Relaxed structures from a DFT study of one H2 molecule in amorphous SiOₓ with x = 1.5 (modelled as Si44O66)

They can include metastable forms, forms that only their symmetry keeps from distorting, and reference structures, such as a clean host or a free molecule. Many lattices were held, and may come from another functional. Learned potentials proposed many of the starting structures, and made any amorphous part.

A cell of the film with one added H2 (2 H, 66 O and 44 Si atoms), relaxed in r2SCAN+rVV10:
112
Lattice="11.8016 -0.0292 0.0445 -0.0291 11.7264 -0.1155 0.044 -0.115 11.9625" pbc="T T T"
Si 2.713 10.791 -0.052
O 5.688 7.79 0.258
O 8.395 2.549 0.431
O 10.659 1.226 0.534
Si 2.444 7.639 0.479
Si 4.556 6.674 0.614
O 10.444 5.013 0.694
O 7.788 5.108 0.722
Si 7.209 3.579 0.809
Si 9.15 5.953 0.985
O 8.883 9.577 1.007
O 6.415 11.429 0.972
Si 11.025 0.927 2.073
O 4.804 6.102 2.149
Si 2.115 11.53 2.124
O 0.812 0.751 2.154
H 1.986 3.747 2.21
H 2.59 3.447 2.529
O 9.224 6.479 2.517
Si 9.151 10.111 2.504
Si 6.253 10.985 2.536
O 10.225 11.325 2.487
Si 1.496 7.66 2.64
O 5.361 9.598 2.604
O 11.726 7.198 2.72
O 3.369 0.654 2.91
O 10.572 2.22 2.946
Si 6.684 3.051 2.971
O 7.742 10.643 3.116
O 5.273 2.313 3.202
O 7.928 2.048 3.4
O 2.498 6.597 3.436
Si 10.264 7.356 3.411
O 9.768 8.907 3.406
Si 4.141 6.68 3.54
Si 4.819 0.816 3.625
Si 1.832 9.765 3.639
Si 4.707 8.886 3.925
Si 9.397 2.43 4.041
O 6.709 4.31 4.009
O 3.334 9.681 4.345
O 9.246 3.997 4.527
O 0.749 10.116 4.805
O 4.653 5.913 4.868
O 10.362 6.816 4.921
O 4.66 0.71 5.236
Si 7.78 4.332 5.202
O 5.737 9.06 5.165
O 11.185 0.468 5.826
Si 9.762 1.221 5.933
O 8.554 0.128 6.027
O 7.778 5.74 5.972
Si 0.315 10.982 6.118
O 7.501 3.159 6.323
Si 4.331 5.679 6.432
Si 10.711 6.583 6.489
O 2.726 5.849 6.581
O 0.074 5.48 6.654
Si 6.078 9.614 6.662
Si 4.304 0.424 6.795
O 4.797 4.173 6.804
O 9.288 9.515 6.893
Si 8.108 10.635 6.89
O 11.373 7.942 7.082
O 4.979 10.748 7.133
O 9.709 2.167 7.285
Si 2.042 0.352 7.4
Si 8.607 5.97 7.382
Si 10.841 9.451 7.432
O 1.463 1.897 7.539
Si 1.47 5.367 7.496
O 5.095 6.688 7.452
O 4.894 1.673 7.69
Si 8.363 2.998 7.709
Si 4.378 3.188 8.036
Si 6.184 7.732 8.079
O 8.674 4.528 8.187
O 7.688 7.05 8.177
Si 2.048 3.239 8.334
O 7.996 11.227 8.405
O 7.576 2.134 8.833
O 1.491 6.413 8.751
O 2.034 11.392 8.787
O 5.077 3.78 9.387
Si 7.769 0.689 9.572
O 5.855 8.146 9.62
Si 10.97 9.505 9.747
Si 0.655 6.741 10.09
O 0.068 8.231 10.082
O 11.299 5.566 10.242
O 11.706 10.835 10.334
Si 1.392 11.538 10.281
O 9.525 9.301 10.444
O 6.504 0.281 10.493
O 9.112 0.782 10.466
Si 1.89 2.902 10.667
O 10.353 3.099 10.725
O 1.327 1.386 10.793
Si 4.784 3.838 10.98
Si 6.382 8.668 11.088
O 3.396 3.048 11.291
Si 11.208 4.348 11.314
O 1.622 6.644 11.375
Si 9.664 1.856 11.523
O 4.691 5.367 11.482
Si 5.84 10.955 11.456
O 4.243 11.225 11.505
O 0.905 3.839 11.574
Si 8.667 8.588 11.619
O 6.033 3.178 11.751
O 9.224 7.085 11.916
O 2.728 9.041 11.876

A cell of the film with one added H2 (2 H, 66 O and 44 Si atoms), relaxed in r2SCAN+rVV10:
112
Lattice="11.8016 -0.0292 0.0445 -0.0291 11.7264 -0.1155 0.044 -0.115 11.9625" pbc="T T T"
O 9.207 7.196 -0.013
Si 2.725 10.769 -0.021
O 5.707 7.82 0.309
O 8.384 2.557 0.45
Si 2.445 7.627 0.5
O 10.664 1.254 0.561
Si 4.576 6.697 0.636
O 10.439 5.003 0.726
Si 7.205 3.592 0.839
O 7.787 5.12 0.764
Si 9.156 5.955 1.023
O 6.514 11.434 1.015
O 8.897 9.565 1.052
Si 11.031 0.942 2.096
Si 2.103 11.529 2.134
O 0.82 0.779 2.177
O 4.813 6.11 2.168
Si 9.176 10.113 2.542
O 10.247 11.328 2.504
O 9.233 6.486 2.554
O 5.395 9.618 2.637
Si 6.297 10.998 2.574
Si 1.503 7.659 2.664
O 11.737 7.184 2.758
O 3.389 0.644 2.869
O 10.567 2.226 2.978
Si 6.682 3.059 2.999
O 5.268 2.323 3.216
O 7.776 10.645 3.175
O 7.923 2.052 3.429
Si 10.277 7.357 3.448
O 9.8 8.913 3.443
O 2.513 6.603 3.458
Si 4.821 0.818 3.612
Si 4.154 6.7 3.557
Si 1.829 9.771 3.656
Si 4.717 8.906 3.945
O 6.701 4.311 4.044
Si 9.392 2.435 4.071
O 3.336 9.694 4.351
O 9.239 4.003 4.555
O 0.745 10.112 4.824
O 4.666 5.956 4.897
O 10.365 6.824 4.961
O 4.624 0.685 5.213
Si 7.774 4.335 5.235
O 5.728 9.073 5.203
O 11.184 0.472 5.85
Si 9.764 1.23 5.965
O 7.775 5.744 6.003
O 8.557 0.138 6.067
Si 0.323 10.989 6.134
O 7.5 3.162 6.356
Si 4.328 5.728 6.458
Si 10.709 6.593 6.53
O 2.72 5.875 6.596
O 0.069 5.486 6.691
Si 6.084 9.636 6.692
Si 4.312 0.45 6.785
O 4.814 4.232 6.832
O 9.308 9.531 6.94
Si 8.12 10.64 6.926
O 11.377 7.948 7.129
O 4.999 10.79 7.155
O 9.713 2.177 7.316
Si 2.048 0.361 7.411
Si 8.601 5.976 7.414
Si 1.473 5.376 7.518
O 5.072 6.741 7.487
Si 10.864 9.465 7.476
O 4.936 1.733 7.602
O 1.475 1.905 7.569
Si 8.362 3 7.743
Si 4.395 3.217 8.034
Si 6.182 7.759 8.116
O 8.665 4.534 8.219
O 7.678 7.059 8.204
Si 2.065 3.251 8.352
O 7.994 11.223 8.444
O 1.498 6.409 8.782
O 1.986 11.359 8.777
O 7.578 2.13 8.866
O 5.081 3.777 9.407
Si 7.776 0.686 9.609
H 4.224 0.932 9.591
O 5.867 8.162 9.662
Si 11.005 9.515 9.797
Si 0.663 6.736 10.121
O 0.092 8.231 10.12
H 3.983 1.161 10.252
O 11.294 5.573 10.27
Si 1.429 11.541 10.298
O 11.743 10.833 10.413
O 6.521 0.272 10.544
O 9.123 0.78 10.497
O 9.557 9.307 10.489
Si 1.896 2.929 10.691
O 10.333 3.111 10.738
O 1.381 1.393 10.81
Si 4.792 3.88 10.998
Si 6.419 8.671 11.126
O 3.381 3.15 11.348
Si 11.194 4.351 11.337
O 1.631 6.613 11.405
Si 9.659 1.868 11.548
O 4.744 5.419 11.475
Si 5.898 10.939 11.525
O 0.883 3.83 11.597
Si 8.697 8.585 11.656
O 4.3 11.147 11.677
O 6.024 3.2 11.78
O 2.687 9.024 11.874

A cell of the film with one added H2 (2 H, 66 O and 44 Si atoms), relaxed in r2SCAN+rVV10:
112
Lattice="11.8016 -0.0292 0.0445 -0.0291 11.7264 -0.1155 0.044 -0.115 11.9625" pbc="T T T"
O 2.615 9.165 -0.081
Si 2.728 10.794 -0.07
O 5.702 7.847 0.263
O 8.368 2.54 0.394
O 10.667 1.258 0.506
Si 2.437 7.633 0.456
Si 4.575 6.717 0.581
H 4.244 1.603 0.668
O 10.436 5.003 0.679
O 7.78 5.099 0.729
Si 7.184 3.574 0.776
O 6.368 11.419 0.944
Si 9.144 5.942 0.98
O 8.889 9.583 0.96
H 3.985 1.979 1.25
Si 11.044 0.929 2.037
O 0.833 0.742 2.111
O 4.809 6.113 2.106
Si 2.141 11.527 2.132
O 10.232 11.327 2.439
O 9.219 6.473 2.51
Si 9.156 10.115 2.458
Si 6.241 10.976 2.512
Si 1.495 7.629 2.614
O 5.348 9.593 2.602
O 11.723 7.176 2.697
O 10.597 2.213 2.927
Si 6.678 3.033 2.951
O 3.33 0.621 3.066
O 7.743 10.641 3.065
O 5.282 2.296 3.272
O 7.945 2.047 3.353
O 2.504 6.568 3.406
Si 10.264 7.359 3.387
O 9.774 8.911 3.36
Si 4.146 6.672 3.507
Si 1.824 9.736 3.608
Si 4.832 0.79 3.671
Si 4.696 8.877 3.921
Si 9.41 2.419 4.009
O 6.736 4.312 3.963
O 3.313 9.653 4.339
O 9.267 3.985 4.503
O 4.669 5.897 4.825
O 0.732 10.099 4.764
O 10.362 6.843 4.904
Si 7.797 4.327 5.165
O 5.717 9.06 5.167
O 4.759 0.65 5.281
O 11.193 0.457 5.797
Si 9.765 1.2 5.897
O 7.796 5.733 5.94
O 8.561 0.102 5.994
Si 0.325 10.969 6.082
O 7.506 3.156 6.286
Si 4.343 5.659 6.387
O 2.742 5.859 6.546
Si 10.722 6.588 6.465
O 0.087 5.484 6.605
O 4.784 4.139 6.732
Si 6.083 9.594 6.666
Si 4.334 0.394 6.827
O 9.303 9.503 6.882
Si 8.118 10.618 6.871
O 11.388 7.937 7.076
O 9.711 2.147 7.248
O 4.995 10.718 7.191
Si 2.056 0.335 7.372
Si 1.481 5.363 7.448
Si 8.626 5.957 7.351
O 5.122 6.648 7.417
Si 10.859 9.45 7.414
O 1.484 1.885 7.476
O 4.899 1.662 7.711
Si 8.372 2.987 7.67
Si 4.384 3.19 7.998
Si 6.197 7.697 8.057
O 8.693 4.514 8.15
O 7.706 7.03 8.156
Si 2.047 3.234 8.273
O 8.013 11.223 8.382
O 1.492 6.387 8.721
O 7.584 2.129 8.796
O 2.018 11.396 8.768
O 5.108 3.843 9.308
Si 7.784 0.689 9.542
O 5.865 8.1 9.602
Si 11.003 9.513 9.728
Si 0.667 6.741 10.059
O 0.117 8.246 10.05
O 11.282 5.596 10.226
O 11.715 10.85 10.333
Si 1.402 11.556 10.272
O 9.128 0.785 10.436
O 9.558 9.274 10.412
O 6.523 0.288 10.47
Si 1.877 2.943 10.6
O 10.326 3.12 10.692
O 1.376 1.409 10.776
Si 4.805 3.927 10.897
Si 6.417 8.658 11.047
O 3.381 3.202 11.177
Si 11.19 4.364 11.284
O 1.642 6.628 11.338
O 4.754 5.453 11.408
Si 5.865 10.93 11.403
O 4.258 11.129 11.383
Si 9.657 1.87 11.496
O 0.885 3.85 11.524
Si 8.689 8.572 11.585
O 6.026 3.229 11.682
O 9.229 7.071 11.909

A cell of the film (66 O and 44 Si atoms), relaxed in r2SCAN+rVV10:
110
Lattice="11.8016 -0.0292 0.0445 -0.0291 11.7264 -0.1155 0.044 -0.115 11.9625" pbc="T T T"
Si 2.721 10.797 -0.052
O 5.697 7.791 0.263
O 8.402 2.55 0.432
O 10.663 1.225 0.535
Si 2.454 7.647 0.481
Si 4.564 6.678 0.619
O 10.45 5.015 0.699
O 7.795 5.109 0.724
Si 7.217 3.581 0.81
Si 9.156 5.956 0.987
O 8.886 9.578 1.01
O 6.418 11.433 0.975
Si 11.028 0.927 2.073
Si 2.118 11.533 2.125
O 0.817 0.758 2.155
O 4.81 6.105 2.154
O 9.229 6.482 2.52
Si 9.155 10.113 2.507
Si 6.255 10.988 2.539
O 10.231 11.324 2.489
Si 1.5 7.664 2.641
O 5.364 9.601 2.607
O 11.73 7.205 2.72
O 3.37 0.658 2.914
O 10.572 2.22 2.946
Si 6.687 3.053 2.971
O 7.746 10.647 3.117
O 5.277 2.316 3.199
O 7.93 2.049 3.402
O 2.501 6.595 3.432
Si 10.268 7.359 3.413
O 9.769 8.909 3.41
Si 4.144 6.684 3.543
Si 4.82 0.821 3.627
Si 1.835 9.769 3.64
Si 4.709 8.89 3.928
Si 9.399 2.431 4.042
O 6.71 4.312 4.008
O 3.337 9.688 4.347
O 9.248 3.999 4.526
O 0.751 10.123 4.805
O 4.655 5.919 4.872
O 10.369 6.818 4.922
O 4.663 0.718 5.237
Si 7.782 4.334 5.2
O 5.738 9.063 5.168
O 11.188 0.473 5.83
Si 9.764 1.224 5.934
O 8.558 0.13 6.028
O 7.779 5.742 5.971
Si 0.319 10.985 6.12
O 7.502 3.162 6.322
Si 4.331 5.685 6.436
Si 10.713 6.585 6.492
O 2.725 5.849 6.581
O 0.073 5.48 6.661
Si 6.081 9.619 6.665
Si 4.308 0.431 6.797
O 4.801 4.181 6.81
O 9.293 9.517 6.892
Si 8.114 10.636 6.891
O 11.377 7.944 7.085
O 4.984 10.756 7.135
O 9.711 2.171 7.285
Si 2.046 0.357 7.402
Si 8.607 5.973 7.382
Si 10.846 9.453 7.433
O 1.466 1.901 7.545
Si 1.471 5.368 7.5
O 5.09 6.697 7.456
O 4.896 1.68 7.693
Si 8.364 3 7.708
Si 4.38 3.194 8.04
Si 6.183 7.737 8.082
O 8.673 4.531 8.186
O 7.686 7.052 8.177
Si 2.051 3.243 8.34
O 8.005 11.228 8.407
O 7.577 2.135 8.83
O 1.497 6.416 8.753
O 2.036 11.393 8.788
O 5.077 3.785 9.392
Si 7.776 0.691 9.571
O 5.857 8.149 9.624
Si 10.975 9.507 9.749
Si 0.664 6.745 10.093
O 0.074 8.234 10.084
O 11.31 5.568 10.25
O 11.71 10.838 10.336
Si 1.397 11.54 10.282
O 9.531 9.302 10.447
O 6.513 0.282 10.495
O 9.12 0.788 10.462
Si 1.896 2.904 10.674
O 10.364 3.102 10.729
O 1.333 1.388 10.796
Si 4.789 3.84 10.986
Si 6.388 8.671 11.091
O 3.403 3.047 11.302
Si 11.218 4.35 11.322
O 1.634 6.652 11.376
Si 9.671 1.859 11.523
O 4.695 5.368 11.49
Si 5.846 10.959 11.458
O 4.249 11.235 11.502
O 0.914 3.839 11.585
Si 8.672 8.589 11.621
O 6.041 3.18 11.75
O 9.23 7.086 11.918
O 2.743 9.047 11.876

A cell of the film (66 O and 44 Si atoms), relaxed in r2SCAN+rVV10:
110
Lattice="12.3259 -0.014 -0.1018 -0.0141 12.1169 -0.0918 -0.1019 -0.0921 11.9295" pbc="T T T"
Si 10.471 4.594 -0.074
O 10.598 8.16 -0.137
O 0.147 1.223 0
O 4.183 2.409 0.108
O 3.398 9.71 0.456
O 11.328 3.425 0.606
Si 3.284 3.653 0.653
Si 6.35 11.124 0.747
Si 8.702 5.593 1.075
Si 12.127 2.136 1.179
Si 8.498 10.28 1.154
O 8.828 1.948 1.338
Si 7.444 2.831 1.365
O 4.3 4.668 1.449
O 0.137 7.043 1.4
Si 5.694 7.479 1.364
Si 4.728 9.593 1.413
O 7.771 4.382 1.698
O 9.425 11.511 1.701
O 6.181 0.219 1.939
O 2.644 6.698 2.079
O 11.205 1.29 2.218
Si 1.61 3.257 2.242
Si 9.63 0.917 2.33
Si 4.143 6.055 2.327
O 8.888 6.68 2.288
O 8.31 9.238 2.424
O 0.951 4.743 2.515
Si 1.104 6.351 2.476
Si 7.69 7.747 2.639
Si 6.199 1.556 2.828
O 4.334 9.98 2.955
O 4.67 1.911 3.176
O 2.283 2.769 3.662
O 0.682 6.942 3.919
O 7.042 1.255 4.207
O 7.242 7.543 4.178
O 2.286 8.971 4.237
Si 3.753 2.571 4.328
Si 8.672 1.387 4.417
Si 3.674 9.772 4.404
Si 4.477 5.581 4.614
O 8.957 2.972 4.713
O 4.432 3.942 4.821
Si 1.409 7.864 5.042
O 3.33 11.177 5.107
Si 6.603 6.44 5.198
O 4.71 8.918 5.324
O 7.66 5.234 5.382
O 3.714 1.613 5.609
O 9.112 0.488 5.695
Si 8.648 4.056 5.892
O 0.303 8.636 5.957
Si 2.906 6.493 6.176
Si 3.572 0.183 6.325
O 10.089 4.739 6.262
O 6.363 7.285 6.585
Si 5.091 8.276 6.785
O 2.141 5.22 6.859
O 7.381 11.17 6.988
O 4.878 11.934 7.083
Si 8.61 0.121 7.194
O 10.966 7.114 7.195
O 2.297 0.327 7.331
O 3.792 7.408 7.256
Si 12.073 8.282 7.337
Si 10.708 5.554 7.52
O 1.331 2.825 7.728
Si 7.684 3.063 7.823
O 5.473 9.461 7.803
Si 5.986 10.999 7.788
O 8.118 1.486 7.931
O 6.038 3.167 7.897
O 9.796 11.591 7.946
Si 1.326 4.43 8.042
O 12.099 4.871 7.973
O 11.471 9.587 8.05
O 1.005 7.733 8.306
Si 2.162 1.581 8.358
O 3.671 2.105 8.634
O 9.608 5.501 8.696
Si 10.653 10.661 8.938
Si 4.877 3.129 9.045
O 4.21 4.608 9.239
O 6.286 11.468 9.304
Si 8.578 4.489 9.458
O 1.443 1.099 9.713
Si 2.728 5.001 9.825
Si 1.697 7.845 9.764
O 11.661 11.611 9.758
O 2.514 9.224 9.879
O 7.377 5.45 10.027
O 2.693 6.609 10.017
O 9.689 9.882 9.98
O 3.937 11.337 10.436
Si 0.573 0.2 10.735
O 9.457 3.83 10.669
Si 5.468 11.894 10.651
O 8.083 7.951 10.78
O 0.524 7.82 10.872
Si 5.387 2.096 11.045
Si 2.815 10.333 11.016
O 11.372 5.626 11.201
Si 7.399 6.533 11.248
O 2.511 4.303 11.285
Si 9.265 8.979 11.259
O 1.473 11.169 11.315
O 5.873 6.883 11.72
Si 11.784 7.105 11.74
O 6.73 2.665 11.784

A cell of the film with one added H2 (2 H, 66 O and 44 Si atoms), relaxed in r2SCAN+rVV10:
112
Lattice="12.3259 -0.014 -0.1018 -0.0141 12.1169 -0.0918 -0.1019 -0.0921 11.9295" pbc="T T T"
Si 10.461 4.591 -0.065
O 10.611 8.173 -0.125
O 0.129 1.225 -0.008
O 4.176 2.405 0.1
O 3.392 9.715 0.462
O 11.325 3.427 0.616
Si 3.28 3.65 0.646
Si 6.348 11.122 0.743
Si 8.692 5.594 1.081
Si 8.496 10.284 1.142
Si 12.122 2.132 1.178
O 8.829 1.98 1.364
Si 7.433 2.843 1.385
O 4.297 4.667 1.437
O 0.123 7.027 1.416
Si 5.692 7.485 1.357
Si 4.724 9.599 1.417
O 7.748 4.397 1.714
O 9.41 11.524 1.688
O 6.208 0.222 1.933
O 2.64 6.692 2.075
O 11.203 1.285 2.216
Si 1.61 3.247 2.238
Si 9.625 0.922 2.334
Si 4.142 6.054 2.316
O 8.889 6.686 2.286
O 8.314 9.242 2.414
O 0.956 4.731 2.524
Si 1.104 6.34 2.482
Si 7.69 7.754 2.632
Si 6.2 1.548 2.838
O 4.33 9.988 2.958
O 4.665 1.878 3.18
O 2.282 2.749 3.655
O 0.688 6.926 3.928
O 7.042 1.249 4.216
O 7.239 7.549 4.171
O 2.283 8.966 4.231
Si 3.751 2.557 4.324
Si 8.674 1.38 4.42
Si 3.666 9.773 4.405
Si 4.482 5.573 4.602
O 8.959 2.964 4.72
O 4.438 3.932 4.797
Si 1.415 7.856 5.043
O 3.313 11.177 5.108
Si 6.606 6.439 5.186
O 4.704 8.922 5.324
O 7.666 5.236 5.366
O 3.71 1.613 5.615
O 9.118 0.473 5.691
Si 8.648 4.058 5.89
O 0.31 8.623 5.96
Si 2.915 6.484 6.169
Si 3.565 0.18 6.326
O 10.088 4.742 6.26
O 6.365 7.282 6.574
Si 5.093 8.271 6.779
O 2.148 5.211 6.85
O 7.379 11.165 6.987
O 4.874 11.924 7.077
Si 8.608 0.116 7.188
O 10.96 7.116 7.202
O 2.295 0.325 7.337
O 3.799 7.398 7.25
Si 12.074 8.278 7.339
Si 10.709 5.552 7.52
O 1.335 2.824 7.73
Si 7.682 3.064 7.819
O 5.475 9.453 7.801
Si 5.983 10.993 7.784
O 8.112 1.486 7.911
O 6.037 3.169 7.896
O 9.791 11.59 7.948
Si 1.331 4.43 8.037
O 12.105 4.872 7.963
O 11.475 9.593 8.034
O 0.998 7.728 8.319
Si 2.165 1.581 8.362
O 3.675 2.101 8.637
O 9.615 5.489 8.7
Si 10.659 10.659 8.93
Si 4.88 3.127 9.047
O 4.213 4.604 9.242
O 6.277 11.465 9.3
Si 8.58 4.481 9.461
O 1.446 1.104 9.719
O 11.67 11.609 9.745
Si 2.73 5.002 9.823
Si 1.699 7.841 9.774
O 2.506 9.226 9.888
O 7.382 5.448 10.028
O 2.704 6.61 10.014
O 9.703 9.87 9.97
O 3.931 11.339 10.439
H 8.665 0.351 10.503
Si 5.465 11.892 10.65
Si 0.57 0.202 10.734
O 9.453 3.82 10.675
O 8.104 7.942 10.772
O 0.538 7.802 10.893
H 8.877 0.898 10.964
Si 5.39 2.096 11.049
Si 2.809 10.337 11.022
O 11.355 5.627 11.21
Si 7.403 6.535 11.246
O 2.503 4.302 11.28
Si 9.275 8.979 11.255
O 1.469 11.176 11.322
O 5.878 6.901 11.711
O 6.722 2.67 11.803
Si 11.782 7.1 11.753

A cell of the film with one added H2 (2 H, 66 O and 44 Si atoms), relaxed in r2SCAN+rVV10:
112
Lattice="12.3259 -0.014 -0.1018 -0.0141 12.1169 -0.0918 -0.1019 -0.0921 11.9295" pbc="T T T"
Si 10.467 4.594 -0.06
O 10.605 8.162 -0.118
O 0.135 1.237 -0.011
O 4.182 2.411 0.1
O 3.391 9.718 0.464
O 11.325 3.431 0.628
Si 3.281 3.652 0.649
Si 6.35 11.122 0.748
Si 8.696 5.592 1.08
Si 12.126 2.134 1.181
Si 8.496 10.277 1.156
O 8.834 1.949 1.345
Si 7.446 2.826 1.367
O 4.296 4.671 1.439
O 0.122 7.024 1.422
Si 5.691 7.483 1.359
Si 4.724 9.596 1.416
O 7.763 4.38 1.698
O 9.421 11.509 1.706
O 6.19 0.214 1.943
O 2.639 6.696 2.082
O 11.21 1.279 2.218
Si 1.614 3.246 2.243
Si 9.633 0.914 2.334
Si 4.141 6.056 2.32
O 8.881 6.677 2.294
O 8.31 9.236 2.426
O 0.962 4.731 2.533
Si 1.104 6.34 2.49
Si 7.685 7.748 2.64
Si 6.206 1.551 2.832
O 4.331 9.979 2.959
O 4.676 1.903 3.176
O 2.285 2.745 3.659
O 0.686 6.928 3.935
O 7.048 1.254 4.211
O 7.237 7.544 4.179
O 2.283 8.967 4.24
Si 3.756 2.562 4.326
Si 8.678 1.385 4.423
Si 3.67 9.77 4.408
Si 4.482 5.578 4.606
O 8.965 2.97 4.718
O 4.429 3.939 4.811
Si 1.413 7.858 5.051
O 3.321 11.175 5.11
Si 6.606 6.435 5.197
O 4.708 8.919 5.328
O 7.666 5.232 5.379
O 3.724 1.609 5.611
O 9.115 0.488 5.704
Si 8.654 4.056 5.895
O 0.306 8.627 5.967
Si 2.917 6.489 6.172
Si 3.571 0.18 6.327
O 10.093 4.745 6.261
O 6.365 7.28 6.583
Si 5.094 8.271 6.785
O 2.164 5.209 6.852
O 7.375 11.161 6.982
O 4.872 11.925 7.089
Si 8.598 0.117 7.197
O 10.95 7.124 7.205
O 2.296 0.333 7.331
O 3.798 7.401 7.257
Si 12.067 8.283 7.346
Si 10.712 5.558 7.52
O 1.333 2.83 7.725
Si 7.683 3.063 7.824
O 5.475 9.452 7.807
Si 5.984 10.992 7.789
O 8.08 1.476 7.927
O 6.038 3.191 7.896
Si 1.339 4.437 8.036
O 12.119 4.894 7.95
O 11.467 9.598 8.042
O 9.777 11.591 7.961
H 11.113 2.327 8.206
O 0.989 7.732 8.326
Si 2.167 1.588 8.357
O 3.676 2.115 8.628
O 9.624 5.482 8.704
H 10.67 2.199 8.793
Si 10.653 10.666 8.94
Si 4.881 3.137 9.046
O 4.215 4.613 9.255
O 6.285 11.46 9.305
Si 8.584 4.48 9.465
O 1.454 1.108 9.716
O 11.669 11.62 9.746
Si 2.729 5.005 9.829
Si 1.693 7.844 9.779
O 2.502 9.229 9.89
O 7.386 5.451 10.026
O 2.696 6.612 10.022
O 9.707 9.883 9.992
O 3.935 11.335 10.438
Si 0.574 0.211 10.731
O 9.45 3.825 10.688
Si 5.467 11.89 10.65
O 8.101 7.947 10.775
O 0.535 7.811 10.902
Si 5.389 2.093 11.042
Si 2.809 10.339 11.023
O 11.365 5.624 11.21
Si 7.405 6.535 11.246
O 2.499 4.302 11.285
Si 9.274 8.977 11.266
O 1.471 11.183 11.321
O 5.879 6.896 11.714
O 6.732 2.652 11.787
Si 11.783 7.099 11.759

A cell of the film with one added H2 (2 H, 66 O and 44 Si atoms), relaxed in r2SCAN+rVV10:
112
Lattice="12.3259 -0.014 -0.1018 -0.0141 12.1169 -0.0918 -0.1019 -0.0921 11.9295" pbc="T T T"
Si 10.474 4.591 -0.065
O 10.6 8.169 -0.135
O 0.17 1.218 0.01
O 4.181 2.41 0.123
O 3.384 9.696 0.453
O 11.329 3.414 0.606
Si 3.272 3.651 0.659
Si 6.336 11.119 0.754
Si 8.7 5.582 1.082
Si 12.132 2.13 1.185
Si 8.488 10.278 1.165
O 8.829 1.928 1.332
Si 7.447 2.815 1.361
O 4.281 4.677 1.447
O 0.111 7.049 1.431
Si 5.686 7.471 1.365
Si 4.717 9.58 1.408
O 7.774 4.364 1.699
O 9.422 11.5 1.719
H 2.4 0.101 1.838
O 6.128 0.215 1.94
H 3.039 0.479 1.92
O 2.627 6.703 2.096
O 11.208 1.278 2.216
Si 9.633 0.909 2.334
Si 1.604 3.261 2.255
Si 4.126 6.058 2.333
O 8.877 6.668 2.297
O 8.304 9.228 2.427
O 0.937 4.745 2.527
Si 1.088 6.354 2.498
Si 7.681 7.739 2.644
Si 6.196 1.552 2.827
O 4.327 9.952 2.954
O 4.679 1.947 3.185
O 2.286 2.791 3.677
O 0.671 6.939 3.945
O 7.042 1.236 4.199
O 7.236 7.544 4.186
O 2.273 8.974 4.248
Si 3.754 2.588 4.342
Si 8.671 1.383 4.417
Si 3.666 9.767 4.405
Si 4.47 5.59 4.622
O 8.94 2.97 4.714
O 4.432 3.954 4.85
Si 1.402 7.868 5.061
O 3.331 11.184 5.091
Si 6.596 6.443 5.205
O 4.697 8.919 5.335
O 7.647 5.233 5.388
O 3.716 1.615 5.611
O 9.109 0.487 5.697
Si 8.635 4.053 5.895
O 0.304 8.644 5.982
Si 2.902 6.496 6.186
Si 3.568 0.182 6.318
O 10.078 4.737 6.258
O 6.357 7.288 6.592
Si 5.084 8.276 6.793
O 2.141 5.215 6.861
O 7.371 11.174 6.99
O 4.869 11.929 7.081
Si 8.606 0.118 7.194
O 10.957 7.112 7.19
O 2.289 0.322 7.319
O 3.788 7.406 7.268
Si 12.065 8.277 7.355
Si 10.703 5.55 7.515
O 1.327 2.818 7.722
Si 7.682 3.059 7.83
O 5.468 9.461 7.811
Si 5.978 11 7.79
O 8.123 1.484 7.937
O 6.036 3.155 7.909
O 9.789 11.577 7.94
Si 1.322 4.423 8.038
O 12.095 4.864 7.96
O 11.467 9.579 8.078
O 0.984 7.711 8.331
Si 2.156 1.572 8.352
O 3.666 2.092 8.633
O 9.61 5.497 8.697
Si 10.64 10.66 8.948
Si 4.87 3.116 9.051
O 4.203 4.593 9.244
O 6.274 11.471 9.307
Si 8.582 4.486 9.462
O 1.435 1.085 9.705
Si 2.719 4.985 9.827
Si 1.696 7.829 9.779
O 11.633 11.627 9.767
O 2.521 9.205 9.874
O 7.381 5.448 10.029
O 2.69 6.591 10.025
O 9.671 9.887 9.989
O 3.923 11.331 10.441
Si 0.565 0.193 10.733
O 9.462 3.831 10.673
Si 5.455 11.887 10.656
O 8.079 7.946 10.794
O 0.542 7.815 10.909
Si 2.805 10.318 11.011
Si 5.377 2.088 11.053
O 11.374 5.629 11.22
O 2.493 4.283 11.283
Si 7.399 6.524 11.256
Si 9.257 8.979 11.268
O 1.45 11.138 11.29
O 5.87 6.866 11.726
O 6.729 2.65 11.783
Si 11.782 7.109 11.761
